Relaxed structures: R-3m CdCN2(01-12) on P21/c La2Si2O7(001)

5 cells of CdCN2(01-12) on 2 of La2Si2O7(001), with [01-1-1] along [100]; the film is strained by +2.9% and −1.0% in the plane and −1.1% along its normal. The learned potential PET-MAD placed the film on the substrate, for up to three pairs of terminations. DFT then relaxed up to 6 Å on each side of the interface, with the rest of the substrate held and the rest of the film rigid, and the same atoms of each slab alone.

The interface (35 C, 35 Cd, 24 La, 70 N, 84 O and 24 Si atoms), relaxed in r2SCAN+rVV10:
272
Lattice="5.4243 0 0 0 17.4915 0 0 0 51.84" pbc="T T F"
O 3.498 3.251 6.567
O 3.498 11.997 6.567
La 1.684 2.153 7.104
La 1.684 10.898 7.104
O 0.544 3.92 7.19
O 0.544 12.666 7.19
Si 4.408 4.219 7.509
O 4.05 5.777 7.545
Si 4.408 12.964 7.509
O 4.05 14.523 7.545
O 1.246 6.981 8.715
O 1.246 15.727 8.715
O 0.098 1.232 8.778
La 4.316 7.543 8.802
O 0.098 9.978 8.778
La 4.316 16.289 8.802
O 2.94 1.236 9.012
O 2.94 9.982 9.012
O 4.152 3.617 9.054
O 4.152 12.363 9.054
Si 4.285 2.062 9.479
Si 4.285 10.808 9.479
Si 1.471 6.635 10.258
Si 1.471 15.381 10.258
O 1.414 5.079 10.729
O 1.414 13.825 10.729
O 2.853 7.35 10.761
O 2.853 16.096 10.761
La 1.464 0.928 11.027
O 0.222 7.448 10.983
La 1.464 9.674 11.027
O 0.222 16.194 10.983
O 4.529 1.913 11.064
O 4.529 10.659 11.064
O 1.965 2.873 12.156
Si 1.575 4.435 12.22
O 1.965 11.619 12.156
Si 1.575 13.181 12.22
La 4.201 7.076 12.907
La 4.201 15.822 12.907
O 2.808 5.109 13.034
O 2.808 13.854 13.034
O 0.219 4.668 13.1
O 0.219 13.414 13.1
O 2.728 0.295 13.197
O 2.728 9.041 13.197
O 0.138 0.736 13.263
O 0.138 9.482 13.263
La 4.169 2.703 13.39
La 4.169 11.449 13.39
Si 1.371 0.062 14.077
O 0.981 7.246 14.141
Si 1.371 8.808 14.077
O 0.981 15.992 14.141
O 3.78 6.428 15.205
O 3.78 15.173 15.205
La 1.494 5.317 15.261
La 1.494 14.063 15.261
O 2.77 3.097 15.396
O 2.77 11.843 15.396
O 1.542 0.685 15.571
O 1.542 9.431 15.571
O 0.181 3.019 15.653
O 0.181 11.764 15.653
Si 1.545 2.225 16.077
Si 1.545 10.971 16.077
Si 4.066 6.52 16.788
Si 4.066 15.266 16.788
O 0.006 5.727 17.212
O 0.006 14.473 17.212
O 4.07 8.061 17.295
O 4.07 16.806 17.295
O 2.841 5.648 17.469
O 2.841 14.394 17.469
La 4.117 3.428 17.604
La 4.117 12.174 17.604
O 1.832 2.318 17.66
O 1.832 11.064 17.66
O 4.63 1.5 18.724
O 4.63 10.246 18.724
Si 4.24 8.684 18.788
Si 4.24 17.43 18.788
La 1.442 6.043 19.475
La 1.442 14.788 19.475
O 0.049 8.01 19.602
O 0.049 16.756 19.602
O 2.884 8.451 19.668
O 2.884 17.197 19.668
O 2.803 3.637 19.831
O 5.393 4.078 19.765
O 2.803 12.383 19.831
O 5.393 12.824 19.765
La 1.41 1.67 19.959
La 1.41 10.415 19.959
Si 4.041 4.287 20.666
Si 4.041 13.027 20.67
O 3.683 5.854 20.758
O 3.662 14.593 20.76
O 1.13 6.825 21.744
La 4.132 7.84 21.816
O 1.056 15.496 21.765
La 4.155 16.566 21.798
O 5.388 1.277 21.885
O 5.377 10.006 21.942
O 2.752 1.388 22.112
O 4.208 3.64 22.161
O 4.213 12.388 22.162
O 2.74 10.139 22.262
Si 4.141 2.084 22.628
Si 4.154 10.844 22.681
Si 1.33 6.676 23.328
Si 1.324 15.387 23.342
O 1.535 5.128 23.772
O 1.625 13.858 23.838
O 2.619 16.296 23.788
O 2.603 7.57 23.863
O 0.04 7.455 23.983
O 0.05 16.159 24.036
La 1.29 1.121 24.061
O 4.375 1.693 24.16
O 4.459 10.57 24.239
La 1.228 9.852 24.301
Si 1.127 4.46 25.244
O 1.558 2.914 25.297
Si 1.048 13.325 25.306
O 4.875 13.39 25.258
O 4.976 4.718 25.467
O 1.623 11.843 25.62
La 3.851 15.242 25.624
La 3.95 6.588 25.68
O 1.96 5.393 26.304
O 1.631 14.515 26.294
N 0.147 8.913 26.886
C 4.455 9.305 27.202
N 3.279 9.616 27.463
Cd 2.404 11.669 27.711
N 3.608 16.764 27.813
N 3.785 13.429 28.06
N 3.675 2.733 28.202
Cd 2.163 4.482 28.296
N 3.64 6.441 28.272
Cd 1.899 8.03 28.299
C 4.762 16.784 28.255
Cd 2.187 1.051 28.409
C 4.863 2.718 28.428
C 4.929 13.172 28.392
Cd 1.991 14.924 28.449
C 4.806 6.377 28.609
N 0.653 2.715 28.715
N 0.671 12.939 28.737
N 0.499 16.773 28.665
N 0.578 6.299 28.903
N 2.259 8.125 30.645
N 2.383 11.368 30.58
N 2.317 0.914 30.735
N 2.346 4.491 30.721
N 2.288 14.967 30.713
C 3.514 11.388 31.031
C 3.478 0.94 31.132
Cd 0.786 2.746 31.059
C 3.498 4.482 31.133
Cd 0.814 6.222 31.134
C 3.421 8.106 31.06
Cd 0.783 9.765 31.146
Cd 0.819 13.13 31.055
C 3.461 14.953 31.093
Cd 0.734 16.716 31.086
N 4.642 0.969 31.528
N 4.659 4.476 31.547
N 4.573 8.058 31.482
N 4.669 11.422 31.492
N 4.624 14.935 31.483
N 1.032 2.772 33.392
N 1.032 6.271 33.392
N 1.032 9.769 33.392
N 1.032 13.267 33.392
N 1.032 16.766 33.392
Cd 4.872 0.938 33.868
C 2.163 2.69 33.868
Cd 4.872 4.436 33.868
C 2.163 6.189 33.868
Cd 4.872 7.935 33.868
C 2.163 9.687 33.868
Cd 4.872 11.433 33.868
C 2.163 13.185 33.868
Cd 4.872 14.931 33.868
C 2.163 16.684 33.868
N 3.295 2.612 34.344
N 3.295 6.11 34.344
N 3.295 9.609 34.344
N 3.295 13.107 34.344
N 3.295 16.605 34.344
N 5.239 1.023 36.183
N 5.239 4.521 36.183
N 5.239 8.02 36.183
N 5.239 11.518 36.183
N 5.239 15.016 36.183
C 0.945 0.941 36.66
Cd 3.654 2.687 36.66
C 0.945 4.44 36.66
Cd 3.654 6.186 36.66
C 0.945 7.938 36.66
Cd 3.654 9.684 36.66
C 0.945 11.436 36.66
Cd 3.654 13.182 36.66
C 0.945 14.934 36.66
Cd 3.654 16.68 36.66
N 2.077 0.863 37.135
N 2.077 4.361 37.135
N 2.077 7.859 37.135
N 2.077 11.358 37.135
N 2.077 14.856 37.135
N 4.021 2.772 38.975
N 4.021 6.271 38.975
N 4.021 9.769 38.975
N 4.021 13.267 38.975
N 4.021 16.766 38.975
Cd 2.437 0.938 39.451
C 5.152 2.69 39.451
Cd 2.437 4.436 39.451
C 5.152 6.189 39.451
Cd 2.437 7.935 39.451
C 5.152 9.687 39.451
Cd 2.437 11.433 39.451
C 5.152 13.185 39.451
Cd 2.437 14.931 39.451
C 5.152 16.684 39.451
N 0.86 2.612 39.926
N 0.86 6.11 39.926
N 0.86 9.609 39.926
N 0.86 13.107 39.926
N 0.86 16.605 39.926
N 2.671 0.91 41.811
N 2.671 4.408 41.811
N 2.671 7.906 41.811
N 2.671 11.405 41.811
N 2.671 14.903 41.811
C 3.845 0.906 42.176
C 3.845 4.405 42.176
C 3.845 7.903 42.176
C 3.845 11.401 42.176
C 3.845 14.899 42.176
Cd 1.139 2.657 42.261
Cd 1.139 6.156 42.261
Cd 1.139 9.654 42.261
Cd 1.139 13.152 42.261
Cd 1.139 16.651 42.261
N 5.014 0.904 42.541
N 5.014 4.402 42.541
N 5.014 7.9 42.541
N 5.014 11.399 42.541
N 5.014 14.897 42.541
N 1.242 2.654 44.702
N 1.242 6.152 44.702
N 1.242 9.65 44.702
N 1.242 13.149 44.702
N 1.242 16.647 44.702
Cd 5.102 0.904 44.899
Cd 5.102 4.402 44.899
Cd 5.102 7.901 44.899
Cd 5.102 11.399 44.899
Cd 5.102 14.897 44.899
C 2.454 2.655 44.983
C 2.454 6.154 44.983
C 2.454 9.652 44.983
C 2.454 13.15 44.983
C 2.454 16.648 44.983
N 3.645 2.655 45.233
N 3.645 6.153 45.233
N 3.645 9.652 45.233
N 3.645 13.15 45.233
N 3.645 16.648 45.233

The strained slab of R-3m CdCN2(01-12) alone (35 C, 35 Cd and 70 N atoms), relaxed in r2SCAN+rVV10:
140
Lattice="5.4243 0 0 0 17.4915 0 0 0 30.24" pbc="T T F"
N 3.643 2.76 6.534
N 3.643 6.259 6.534
N 3.643 9.757 6.534
N 3.643 13.255 6.534
N 3.643 16.754 6.534
C 4.832 2.761 6.799
C 4.832 6.26 6.799
C 4.832 9.758 6.799
C 4.832 13.256 6.799
C 4.832 16.754 6.799
Cd 2.189 1.012 6.89
Cd 2.189 4.51 6.89
Cd 2.189 8.008 6.89
Cd 2.189 11.507 6.89
Cd 2.189 15.005 6.89
N 0.617 2.761 7.095
N 0.617 6.26 7.095
N 0.617 9.758 7.095
N 0.617 13.256 7.095
N 0.617 16.755 7.095
N 2.284 1.016 9.217
N 2.284 4.514 9.217
N 2.284 8.012 9.217
N 2.284 11.511 9.217
N 2.284 15.009 9.217
Cd 0.735 2.762 9.526
Cd 0.735 6.26 9.526
Cd 0.735 9.758 9.526
Cd 0.735 13.256 9.526
Cd 0.735 16.755 9.526
C 3.452 1.015 9.592
C 3.452 4.513 9.592
C 3.452 8.012 9.592
C 3.452 11.51 9.592
C 3.452 15.008 9.592
N 4.624 1.012 9.964
N 4.624 4.51 9.964
N 4.624 8.009 9.964
N 4.624 11.507 9.964
N 4.624 15.005 9.964
N 1.004 2.812 11.85
N 1.004 6.31 11.85
N 1.004 9.808 11.85
N 1.004 13.307 11.85
N 1.004 16.805 11.85
Cd 4.844 0.977 12.326
C 2.135 2.73 12.326
Cd 4.844 4.476 12.326
C 2.135 6.228 12.326
Cd 4.844 7.974 12.326
C 2.135 9.726 12.326
Cd 4.844 11.472 12.326
C 2.135 13.225 12.326
Cd 4.844 14.97 12.326
C 2.135 16.723 12.326
N 3.267 2.651 12.802
N 3.267 6.15 12.802
N 3.267 9.648 12.802
N 3.267 13.146 12.802
N 3.267 16.645 12.802
N 5.21 1.062 14.641
N 5.21 4.561 14.641
N 5.21 8.059 14.641
N 5.21 11.557 14.641
N 5.21 15.056 14.641
C 0.917 0.981 15.117
Cd 3.626 2.726 15.118
C 0.917 4.479 15.117
Cd 3.626 6.225 15.118
C 0.917 7.977 15.117
Cd 3.626 9.723 15.118
C 0.917 11.476 15.117
Cd 3.626 13.221 15.118
C 0.917 14.974 15.117
Cd 3.626 16.72 15.118
N 2.049 0.902 15.593
N 2.049 4.401 15.593
N 2.049 7.899 15.593
N 2.049 11.397 15.593
N 2.049 14.895 15.593
N 3.993 2.812 17.433
N 3.993 6.31 17.433
N 3.993 9.808 17.433
N 3.993 13.307 17.433
N 3.993 16.805 17.433
Cd 2.409 0.977 17.909
C 5.124 2.73 17.909
Cd 2.409 4.476 17.909
C 5.124 6.228 17.909
Cd 2.409 7.974 17.909
C 5.124 9.726 17.909
Cd 2.409 11.472 17.909
C 5.124 13.225 17.909
Cd 2.409 14.97 17.909
C 5.124 16.723 17.909
N 0.832 2.651 18.384
N 0.832 6.15 18.384
N 0.832 9.648 18.384
N 0.832 13.146 18.384
N 0.832 16.645 18.384
N 2.643 0.949 20.269
N 2.643 4.447 20.269
N 2.643 7.946 20.269
N 2.643 11.444 20.269
N 2.643 14.942 20.269
C 3.817 0.946 20.634
C 3.817 4.444 20.634
C 3.817 7.942 20.634
C 3.817 11.441 20.634
C 3.817 14.939 20.634
Cd 1.111 2.696 20.719
Cd 1.111 6.195 20.719
Cd 1.111 9.693 20.719
Cd 1.111 13.191 20.719
Cd 1.111 16.69 20.719
N 4.986 0.943 20.999
N 4.986 4.441 20.999
N 4.986 7.94 20.999
N 4.986 11.438 20.999
N 4.986 14.936 20.999
N 1.214 2.693 23.16
N 1.214 6.191 23.16
N 1.214 9.69 23.16
N 1.214 13.188 23.16
N 1.214 16.686 23.16
Cd 5.074 0.943 23.357
C 2.426 2.695 23.44
Cd 5.074 4.442 23.357
C 2.426 6.193 23.44
Cd 5.074 7.94 23.357
C 2.426 9.691 23.44
Cd 5.074 11.438 23.357
C 2.426 13.19 23.44
Cd 5.074 14.937 23.357
C 2.426 16.688 23.44
N 3.617 2.694 23.69
N 3.617 6.192 23.69
N 3.617 9.691 23.69
N 3.617 13.189 23.69
N 3.617 16.687 23.69

The interface (35 C, 35 Cd, 24 La, 70 N, 84 O and 24 Si atoms), relaxed in r2SCAN+rVV10:
272
Lattice="5.4243 0 0 0 17.4915 0 0 0 53.76" pbc="T T F"
O 5.419 4.089 7.104
O 5.419 12.835 7.104
O 2.74 3.845 7.273
O 2.74 12.591 7.273
La 1.495 5.597 7.354
La 1.495 14.343 7.354
Si 4.106 4.247 8.003
Si 4.106 12.992 8.003
O 3.914 5.895 8.239
O 3.914 14.64 8.239
O 4.29 3.49 9.436
O 1.218 6.728 9.401
O 4.29 12.236 9.436
O 1.218 15.474 9.401
La 4.183 7.782 9.637
La 4.183 16.528 9.637
O 0.071 1.001 9.69
O 0.071 9.747 9.69
O 3.008 1.152 10.024
O 3.008 9.898 10.024
Si 4.346 2.062 10.208
Si 4.346 10.808 10.208
Si 1.401 6.577 11.007
Si 1.401 15.323 11.007
O 1.389 5.036 11.48
O 2.753 7.328 11.498
O 1.389 13.782 11.48
O 2.753 16.073 11.498
O 0.139 7.409 11.643
O 0.139 16.154 11.643
La 1.412 0.993 11.751
O 4.686 2.287 11.784
La 1.412 9.739 11.751
O 4.686 11.032 11.784
O 1.965 2.873 12.922
O 1.965 11.619 12.922
Si 1.575 4.435 12.985
Si 1.575 13.181 12.985
La 4.201 7.076 13.672
La 4.201 15.822 13.672
O 2.808 5.109 13.8
O 2.808 13.854 13.8
O 0.219 4.668 13.866
O 0.219 13.414 13.866
O 2.728 0.295 13.963
O 0.138 0.736 14.029
O 2.728 9.041 13.963
O 0.138 9.482 14.029
La 4.169 2.703 14.156
La 4.169 11.449 14.156
Si 1.371 0.062 14.843
Si 1.371 8.808 14.843
O 0.981 7.246 14.907
O 0.981 15.992 14.907
La 1.494 5.317 16.027
O 3.78 6.428 15.971
La 1.494 14.063 16.027
O 3.78 15.173 15.971
O 2.77 3.097 16.162
O 2.77 11.843 16.162
O 1.542 0.685 16.336
O 1.542 9.431 16.336
O 0.181 3.019 16.419
O 0.181 11.764 16.419
Si 1.545 2.225 16.843
Si 1.545 10.971 16.843
Si 4.066 6.52 17.554
Si 4.066 15.266 17.554
O 0.006 5.727 17.978
O 0.006 14.473 17.978
O 4.07 8.061 18.06
O 4.07 16.806 18.06
O 2.841 5.648 18.235
O 2.841 14.394 18.235
O 1.832 2.318 18.425
La 4.117 3.428 18.37
O 1.832 11.064 18.425
La 4.117 12.174 18.37
O 4.63 1.5 19.49
O 4.63 10.246 19.49
Si 4.24 8.684 19.554
Si 4.24 17.43 19.554
La 1.442 6.043 20.241
La 1.442 14.788 20.241
O 0.049 8.01 20.368
O 2.884 8.451 20.434
O 0.049 16.756 20.368
O 2.884 17.197 20.434
O 5.393 4.078 20.531
O 5.393 12.824 20.531
O 2.803 3.637 20.597
O 2.803 12.383 20.597
La 1.41 1.67 20.724
La 1.41 10.415 20.724
Si 4.036 4.323 21.409
Si 4.035 13.072 21.402
O 3.626 14.625 21.426
O 3.616 5.873 21.472
O 0.88 6.479 22.626
La 4.174 7.79 22.632
O 0.904 15.195 22.584
La 4.199 16.498 22.611
O 0.059 1.326 22.737
O 0.047 10.13 22.8
O 2.851 1.397 22.875
O 4.214 3.7 22.922
O 2.847 10.173 22.91
O 4.194 12.49 22.926
Si 4.211 2.142 23.357
Si 4.191 10.949 23.414
Si 1.213 6.739 24.193
Si 1.252 15.422 24.152
O 2.6 16.316 24.349
O 2.58 7.601 24.387
O 0.1 7.839 24.695
O 0.124 16.492 24.68
La 1.458 0.94 24.756
La 1.445 9.762 24.795
O 1.267 13.99 24.922
O 4.371 1.927 24.96
O 1.138 5.337 25.025
O 4.297 10.799 25.029
O 1.652 2.954 26.123
O 1.484 11.712 26.301
Si 1.673 4.603 26.376
Si 1.688 13.375 26.373
O 3.195 13.721 26.748
O 3.145 5.053 26.783
La 4.389 3.28 26.858
La 4.483 12.021 27.079
O 0.598 13.794 27.492
O 0.577 4.792 27.557
N 4.625 9.778 29.083
N 4.388 2.486 29.299
N 4.489 16.591 29.413
C 3.475 9.713 29.538
Cd 0.554 14.822 29.455
N 4.439 12.884 29.625
C 3.225 2.52 29.695
Cd 0.646 4.53 29.731
N 4.512 6.286 29.694
C 3.301 16.603 29.677
Cd 0.593 7.941 29.755
Cd 0.499 0.801 29.872
C 3.323 6.288 29.894
C 3.265 12.984 29.917
N 2.326 9.65 29.976
Cd 0.678 11.342 30.006
N 2.094 16.607 29.979
N 2.052 2.58 30.067
N 2.105 6.273 30.161
N 2.068 13.101 30.205
N 0.371 14.893 32.023
N 0.39 4.369 32.062
N 0.438 8.003 32.1
N 0.387 0.881 32.165
N 0.45 11.319 32.25
Cd 1.939 16.591 32.418
C 4.639 0.882 32.531
Cd 1.93 2.645 32.481
C 4.658 4.376 32.477
Cd 1.942 6.152 32.48
C 4.711 7.95 32.519
Cd 2.049 9.623 32.504
Cd 1.925 13.206 32.519
C 4.658 14.9 32.468
C 4.694 11.349 32.582
N 3.467 0.885 32.895
N 3.502 4.384 32.897
N 3.554 7.891 32.933
N 3.515 11.391 32.921
N 3.505 14.906 32.915
N 1.694 2.593 34.794
N 1.694 6.091 34.794
N 1.694 9.589 34.794
N 1.694 13.088 34.794
N 1.694 16.586 34.794
Cd 3.278 0.929 35.27
C 0.563 2.675 35.27
Cd 3.278 4.427 35.27
C 0.563 6.173 35.27
Cd 3.278 7.925 35.27
C 0.563 9.671 35.27
Cd 3.278 11.424 35.27
C 0.563 13.17 35.27
Cd 3.278 14.922 35.27
C 0.563 16.668 35.27
N 4.855 2.753 35.745
N 4.855 6.251 35.745
N 4.855 9.75 35.745
N 4.855 13.248 35.745
N 4.855 16.746 35.745
N 2.911 0.844 37.585
N 2.911 4.342 37.585
N 2.911 7.84 37.585
N 2.911 11.338 37.585
N 2.911 14.837 37.585
C 1.78 0.925 38.061
Cd 4.495 2.678 38.062
C 1.78 4.424 38.061
Cd 4.495 6.176 38.062
C 1.78 7.922 38.061
Cd 4.495 9.675 38.062
C 1.78 11.42 38.061
Cd 4.495 13.173 38.062
C 1.78 14.919 38.061
Cd 4.495 16.671 38.062
N 0.648 1.004 38.537
N 0.648 4.502 38.537
N 0.648 8.001 38.537
N 0.648 11.499 38.537
N 0.648 14.997 38.537
N 4.129 2.593 40.376
N 4.129 6.091 40.376
N 4.129 9.589 40.376
N 4.129 13.088 40.376
N 4.129 16.586 40.376
Cd 0.289 0.929 40.853
C 2.998 2.675 40.852
Cd 0.289 4.427 40.853
C 2.998 6.173 40.852
Cd 0.289 7.925 40.853
C 2.998 9.671 40.852
Cd 0.289 11.424 40.853
C 2.998 13.17 40.852
Cd 0.289 14.922 40.853
C 2.998 16.668 40.852
N 1.866 2.753 41.328
N 1.866 6.251 41.328
N 1.866 9.75 41.328
N 1.866 13.248 41.328
N 1.866 16.746 41.328
N 0.054 0.957 43.212
N 0.054 4.455 43.212
N 0.054 7.954 43.212
N 0.054 11.452 43.212
N 0.054 14.95 43.212
C 4.305 0.96 43.578
C 4.305 4.459 43.578
C 4.305 7.957 43.578
C 4.305 11.455 43.578
C 4.305 14.954 43.578
Cd 1.587 2.708 43.662
Cd 1.587 6.206 43.662
Cd 1.587 9.704 43.662
Cd 1.587 13.203 43.662
Cd 1.587 16.701 43.662
N 3.136 0.963 43.943
N 3.136 4.461 43.943
N 3.136 7.96 43.943
N 3.136 11.458 43.943
N 3.136 14.956 43.943
N 1.484 2.711 46.103
N 1.484 6.21 46.103
N 1.484 9.708 46.103
N 1.484 13.206 46.103
N 1.484 16.705 46.103
Cd 3.048 0.963 46.3
Cd 3.048 4.461 46.3
Cd 3.048 7.959 46.3
Cd 3.048 11.457 46.3
Cd 3.048 14.956 46.3
C 0.271 2.71 46.384
C 0.271 6.208 46.384
C 0.271 9.707 46.384
C 0.271 13.205 46.384
C 0.271 16.703 46.384
N 4.505 2.71 46.634
N 4.505 6.208 46.634
N 4.505 9.707 46.634
N 4.505 13.205 46.634
N 4.505 16.703 46.634
